Relaxed crystal structures

GdInO2 (P4/nmm), relaxed in r2SCAN:
{"group": "P4/nmm", "origin": 2, "cell": {"a": 3.696, "c": 10.246}, "sites": [["Gd", "2c", 0.25, 0.25, 0.1206], ["In", "2c", 0.25, 0.25, 0.5715], ["O", "2a", 0.75, 0.25, 0], ["O", "2c", 0.25, 0.25, 0.7662]]}

GdInO2 (R-3m), relaxed in r2SCAN:
{"group": "R-3m", "cell": {"a": 3.51, "c": 19.34}, "sites": [["Gd", "3b", 0, 0, 0.5], ["In", "3a", 0, 0, 0], ["O", "6c", 0, 0, 0.2257]]}

GdInO2 (P-3m1), relaxed in r2SCAN:
{"group": "P-3m1", "cell": {"a": 3.696, "c": 113.492}, "sites": [["O", "2d", "2/3", "1/3", 0.0073], ["Gd", "2d", "1/3", "2/3", 0.0135], ["O", "2c", 0, 0, 0.0246], ["In", "2c", 0, 0, 0.0423], ["O", "2d", "1/3", "2/3", 0.0458], ["O", "2c", 0, 0, 0.0616], ["Gd", "2d", "1/3", "2/3", 0.068], ["O", "2d", "2/3", "1/3", 0.0799], ["Gd", "2c", 0, 0, 0.0941], ["O", "2d", "1/3", "2/3", 0.0989], ["O", "2c", 0, 0, 0.1141], ["Gd", "2d", "1/3", "2/3", 0.1207], ["O", "2d", "2/3", "1/3", 0.1316], ["In", "2d", "2/3", "1/3", 0.1494], ["O", "2d", "1/3", "2/3", 0.1528], ["O", "2d", "2/3", "1/3", 0.1686], ["Gd", "2d", "1/3", "2/3", 0.175], ["O", "2c", 0, 0, 0.1869], ["Gd", "2d", "2/3", "1/3", 0.2011], ["O", "2d", "1/3", "2/3", 0.2059], ["O", "2d", "2/3", "1/3", 0.2211], ["Gd", "2d", "1/3", "2/3", 0.2277], ["O", "2c", 0, 0, 0.2386], ["In", "2c", 0, 0, 0.2564], ["O", "2d", "1/3", "2/3", 0.2598], ["O", "2c", 0, 0, 0.2756], ["Gd", "2d", "1/3", "2/3", 0.282], ["O", "2d", "2/3", "1/3", 0.294], ["Gd", "2c", 0, 0, 0.3081], ["O", "2d", "1/3", "2/3", 0.3133], ["O", "2c", 0, 0, 0.328], ["Gd", "2d", "1/3", "2/3", 0.3358], ["O", "2c", 0, 0, 0.3488], ["In", "2c", 0, 0, 0.3669], ["In", "2d", "1/3", "2/3", 0.3871], ["In", "2c", 0, 0, 0.408], ["In", "2d", "2/3", "1/3", 0.4285], ["In", "2d", "1/3", "2/3", 0.4491], ["In", "2c", 0, 0, 0.4695], ["In", "2d", "2/3", "1/3", 0.4898]]}

GdInO2 (P3m1), relaxed in r2SCAN:
{"group": "P3m1", "cell": {"a": 3.708, "c": 106.639}, "sites": [["Gd", "1b", "1/3", "2/3", 0], ["O", "1a", 0, 0, 0.0101], ["In", "1a", 0, 0, 0.0297], ["O", "1b", "1/3", "2/3", 0.032], ["O", "1a", 0, 0, 0.05], ["Gd", "1b", "1/3", "2/3", 0.0573], ["O", "1c", "2/3", "1/3", 0.0693], ["Gd", "1a", 0, 0, 0.085], ["O", "1b", "1/3", "2/3", 0.0895], ["O", "1a", 0, 0, 0.1059], ["Gd", "1b", "1/3", "2/3", 0.1133], ["O", "1c", "2/3", "1/3", 0.1243], ["In", "1c", "2/3", "1/3", 0.1434], ["O", "1b", "1/3", "2/3", 0.1464], ["O", "1c", "2/3", "1/3", 0.1636], ["Gd", "1b", "1/3", "2/3", 0.1708], ["O", "1a", 0, 0, 0.1829], ["Gd", "1c", "2/3", "1/3", 0.1985], ["O", "1b", "1/3", "2/3", 0.2031], ["O", "1c", "2/3", "1/3", 0.2195], ["Gd", "1b", "1/3", "2/3", 0.2268], ["O", "1a", 0, 0, 0.2379], ["In", "1a", 0, 0, 0.2569], ["O", "1b", "1/3", "2/3", 0.26], ["O", "1a", 0, 0, 0.2771], ["Gd", "1b", "1/3", "2/3", 0.2843], ["O", "1c", "2/3", "1/3", 0.2964], ["Gd", "1a", 0, 0, 0.3119], ["O", "1b", "1/3", "2/3", 0.3166], ["O", "1a", 0, 0, 0.333], ["Gd", "1b", "1/3", "2/3", 0.3403], ["O", "1c", "2/3", "1/3", 0.3513], ["In", "1c", "2/3", "1/3", 0.3704], ["O", "1b", "1/3", "2/3", 0.3735], ["O", "1c", "2/3", "1/3", 0.3906], ["Gd", "1b", "1/3", "2/3", 0.3977], ["O", "1a", 0, 0, 0.4099], ["Gd", "1c", "2/3", "1/3", 0.4254], ["O", "1b", "1/3", "2/3", 0.4301], ["O", "1c", "2/3", "1/3", 0.4464], ["Gd", "1b", "1/3", "2/3", 0.4537], ["O", "1a", 0, 0, 0.4648], ["In", "1a", 0, 0, 0.4839], ["O", "1b", "1/3", "2/3", 0.487], ["O", "1a", 0, 0, 0.504], ["Gd", "1b", "1/3", "2/3", 0.5112], ["O", "1c", "2/3", "1/3", 0.5233], ["Gd", "1a", 0, 0, 0.5389], ["O", "1b", "1/3", "2/3", 0.5435], ["O", "1a", 0, 0, 0.5599], ["Gd", "1b", "1/3", "2/3", 0.5672], ["O", "1c", "2/3", "1/3", 0.5783], ["In", "1c", "2/3", "1/3", 0.5973], ["O", "1b", "1/3", "2/3", 0.6004], ["O", "1c", "2/3", "1/3", 0.6175], ["Gd", "1b", "1/3", "2/3", 0.6247], ["O", "1a", 0, 0, 0.6368], ["Gd", "1c", "2/3", "1/3", 0.6523], ["O", "1b", "1/3", "2/3", 0.657], ["O", "1c", "2/3", "1/3", 0.6734], ["Gd", "1b", "1/3", "2/3", 0.6807], ["O", "1a", 0, 0, 0.6919], ["In", "1a", 0, 0, 0.7114], ["In", "1b", "1/3", "2/3", 0.7329], ["In", "1a", 0, 0, 0.7549], ["In", "1c", "2/3", "1/3", 0.7767], ["In", "1b", "1/3", "2/3", 0.7986], ["In", "1a", 0, 0, 0.82], ["In", "1c", "2/3", "1/3", 0.8412], ["In", "1b", "1/3", "2/3", 0.8621], ["In", "1a", 0, 0, 0.8833], ["In", "1c", "2/3", "1/3", 0.9045], ["In", "1b", "1/3", "2/3", 0.9258], ["In", "1a", 0, 0, 0.9479], ["In", "1c", "2/3", "1/3", 0.9699], ["O", "1c", "2/3", "1/3", 0.9912]]}

GdInO2 (C2/m), relaxed in r2SCAN:
{"group": "C2/m", "cell": {"a": 13.924, "b": 3.529, "c": 53.564, "beta": 97.38}, "sites": [["Gd", "4i", 0.8647, 0, 0.0015], ["O", "4i", 0.7069, 0, 0.0188], ["O", "4i", 0.0234, 0, 0.0268], ["O", "4i", 0.3641, 0, 0.0357], ["In", "4i", 0.5112, 0, 0.0505], ["Gd", "4i", 0.7935, 0, 0.0584], ["O", "4i", 0.6443, 0, 0.0726], ["O", "4i", 0.9703, 0, 0.0794], ["O", "4i", 0.2967, 0, 0.0862], ["Gd", "4i", 0.1475, 0, 0.1005], ["In", "4i", 0.4297, 0, 0.1083], ["O", "4i", 0.5767, 0, 0.1231], ["O", "4i", 0.9176, 0, 0.1321], ["O", "4i", 0.2339, 0, 0.1401], ["Gd", "4i", 0.0758, 0, 0.1572], ["Gd", "4i", 0.8062, 0, 0.1604], ["O", "4i", 0.6472, 0, 0.1775], ["O", "4i", 0.9653, 0, 0.1859], ["O", "4i", 0.3063, 0, 0.1944], ["In", "4i", 0.4529, 0, 0.2097], ["Gd", "4i", 0.7317, 0, 0.2168], ["O", "4i", 0.5843, 0, 0.2322], ["O", "4i", 0.9136, 0, 0.2397], ["O", "4i", 0.2351, 0, 0.2436], ["Gd", "4i", 0.0953, 0, 0.2606], ["Gd", "4i", 0.3742, 0, 0.2691], ["O", "4i", 0.5364, 0, 0.2846], ["O", "4i", 0.8792, 0, 0.2945], ["O", "4i", 0.2077, 0, 0.2989], ["Gd", "4i", 0.0297, 0, 0.3197], ["Gd", "4i", 0.7628, 0, 0.3206], ["O", "4i", 0.6136, 0, 0.3374], ["O", "4i", 0.9119, 0, 0.3456], ["In", "4i", 0.3894, 0, 0.3734], ["In", "4i", 0.6844, 0, 0.3797], ["In", "4i", 0.0445, 0, 0.4092], ["In", "4i", 0.3599, 0, 0.4318], ["In", "4i", 0.6876, 0, 0.4488], ["In", "4i", 0.0117, 0, 0.4697], ["In", "4i", 0.3386, 0, 0.492]]}

GdInO2 (C2/m), relaxed in r2SCAN:
{"group": "C2/m", "cell": {"a": 19.775, "b": 3.498, "c": 34.469, "beta": 92.69}, "sites": [["Gd", "4i", 0.5502, 0, 0.0484], ["Gd", "4i", 0.4629, 0, 0.1286], ["In", "4i", 0.892, 0, 0.045], ["O", "4i", 0.9802, 0, 0.0819], ["O", "4i", 0.7945, 0, 0.0199], ["O", "4i", 0.5773, 0, 0.1198], ["O", "4i", 0.4361, 0, 0.0177], ["O", "4i", 0.349, 0, 0.0871], ["Gd", "4i", 0.1473, 0, 0.1255], ["Gd", "4i", 0.2352, 0, 0.0456], ["In", "4i", 0.8062, 0, 0.1286], ["O", "4i", 0.7175, 0, 0.0922], ["O", "4i", 0.9036, 0, 0.1543], ["O", "4i", 0.1204, 0, 0.0539], ["O", "4i", 0.2616, 0, 0.156], ["Gd", "4i", 0.2471, 0, 0.2216], ["Gd", "4i", 0.1635, 0, 0.3035], ["In", "4i", 0.5902, 0, 0.2202], ["O", "4i", 0.6797, 0, 0.2551], ["O", "4i", 0.4937, 0, 0.1942], ["O", "4i", 0.2752, 0, 0.2922], ["O", "4i", 0.1331, 0, 0.1917], ["O", "4i", 0.0496, 0, 0.2645], ["Gd", "4i", 0.844, 0, 0.2965], ["Gd", "4i", 0.9337, 0, 0.2196], ["Gd", "4i", 0.5042, 0, 0.3092], ["O", "4i", 0.4154, 0, 0.265], ["O", "4i", 0.6143, 0, 0.3308], ["O", "4i", 0.8185, 0, 0.2278], ["O", "4i", 0.9464, 0, 0.331], ["In", "4i", 0.6517, 0, 0.3998], ["In", "4i", 0.9124, 0, 0.3969], ["In", "4i", 0.2815, 0, 0.3924], ["In", "4i", 0.4206, 0, 0.4877], ["In", "4i", 0.7872, 0, 0.4705], ["In", "4i", 0.0438, 0, 0.4387]]}

GdInO2 (C2/c), relaxed in r2SCAN:
{"group": "C2/c", "cell": {"a": 7.46, "b": 6.6, "c": 7.004, "beta": 127.98}, "sites": [["In", "4e", 0, 0.1505, 0.25], ["Gd", "4e", 0, 0.6347, 0.25], ["O", "8f", 0.2626, 0.4042, 0.1602]]}

GdInO2 (Pmmn), relaxed in r2SCAN:
{"group": "Pmmn", "origin": 2, "cell": {"a": 3.366, "b": 4.363, "c": 10.313}, "sites": [["Gd", "2a", 0.25, 0.25, 0.1095], ["In", "2a", 0.25, 0.25, 0.426], ["O", "2b", 0.25, 0.75, 0.0406], ["O", "2b", 0.25, 0.75, 0.7307]]}

GdInO2 (C2/m), relaxed in r2SCAN:
{"group": "C2/m", "cell": {"a": 14.086, "b": 3.52, "c": 47.922, "beta": 98.34}, "sites": [["Gd", "4i", 0.865, 0, 0.0016], ["O", "4i", 0.7085, 0, 0.021], ["O", "4i", 0.0251, 0, 0.0298], ["O", "4i", 0.367, 0, 0.0399], ["In", "4i", 0.5139, 0, 0.0564], ["Gd", "4i", 0.7965, 0, 0.0652], ["O", "4i", 0.6484, 0, 0.0809], ["O", "4i", 0.9751, 0, 0.0886], ["O", "4i", 0.3016, 0, 0.0963], ["Gd", "4i", 0.1537, 0, 0.1121], ["In", "4i", 0.4363, 0, 0.1207], ["O", "4i", 0.5831, 0, 0.1374], ["O", "4i", 0.9242, 0, 0.1472], ["O", "4i", 0.2401, 0, 0.1565], ["Gd", "4i", 0.0854, 0, 0.1754], ["Gd", "4i", 0.8165, 0, 0.179], ["O", "4i", 0.6507, 0, 0.2002], ["O", "4i", 0.9744, 0, 0.2059], ["O", "4i", 0.3187, 0, 0.2162], ["Gd", "4i", 0.4767, 0, 0.2351], ["Gd", "4i", 0.753, 0, 0.2426], ["O", "4i", 0.6174, 0, 0.263], ["O", "4i", 0.9434, 0, 0.2701], ["O", "4i", 0.2684, 0, 0.2724], ["Gd", "4i", 0.1313, 0, 0.2932], ["Gd", "4i", 0.401, 0, 0.3042], ["O", "4i", 0.572, 0, 0.3216], ["O", "4i", 0.9177, 0, 0.3345], ["O", "4i", 0.2567, 0, 0.3295], ["In", "4i", 0.0654, 0, 0.3555], ["In", "4i", 0.7916, 0, 0.3561], ["In", "4i", 0.3404, 0, 0.4088], ["In", "4i", 0.0452, 0, 0.4171], ["In", "4i", 0.7174, 0, 0.4445], ["In", "4i", 0.4674, 0, 0.4664], ["In", "4i", 0.1522, 0, 0.4947]]}

GdInO2 (P-1), relaxed in r2SCAN:
{"group": "P-1", "cell": {"a": 3.533, "b": 7.325, "c": 31.542, "alpha": 87.81, "beta": 88.64, "gamma": 76.02}, "sites": [["Gd", "2i", -0.0317, 0.4133, 0.2126], ["Gd", "2i", 0.1935, 0.3816, 0.685], ["Gd", "2i", 0.2334, 0.8738, 0.2251], ["Gd", "2i", 0.3781, 0.8443, 0.879], ["Gd", "2i", 0.4204, 0.8485, 0.698], ["Gd", "2i", 0.3385, 0.6994, 0.1321], ["In", "2i", 0.0003, 0.4406, 0.0423], ["In", "2i", 0.1338, 0.8537, 0.536], ["In", "2i", 0.1662, 0.8677, 0.3952], ["In", "2i", 0.2465, 0.3573, 0.3982], ["In", "2i", 0.314, 0.9093, 0.0377], ["In", "2i", 0.2898, 0.355, 0.5314], ["O", "2i", 0.0067, 0.2943, 0.3393], ["O", "2i", 0.1788, 0.2853, 0.8149], ["O", "2i", 0.0874, 0.1578, 0.2552], ["O", "2i", 0.1276, 0.1691, 0.0716], ["O", "2i", 0.2235, 0.1636, 0.9061], ["O", "2i", 0.1716, 0.0321, 0.1604], ["O", "2i", 0.2704, 0.1357, 0.7303], ["O", "2i", 0.3543, 0.0775, 0.6438], ["O", "2i", 0.3044, 0.6046, 0.3618], ["O", "2i", 0.3997, 0.5154, 0.2647], ["O", "2i", 0.5169, 0.6005, 0.8316], ["O", "2i", 0.5276, 0.5185, 0.9206]]}
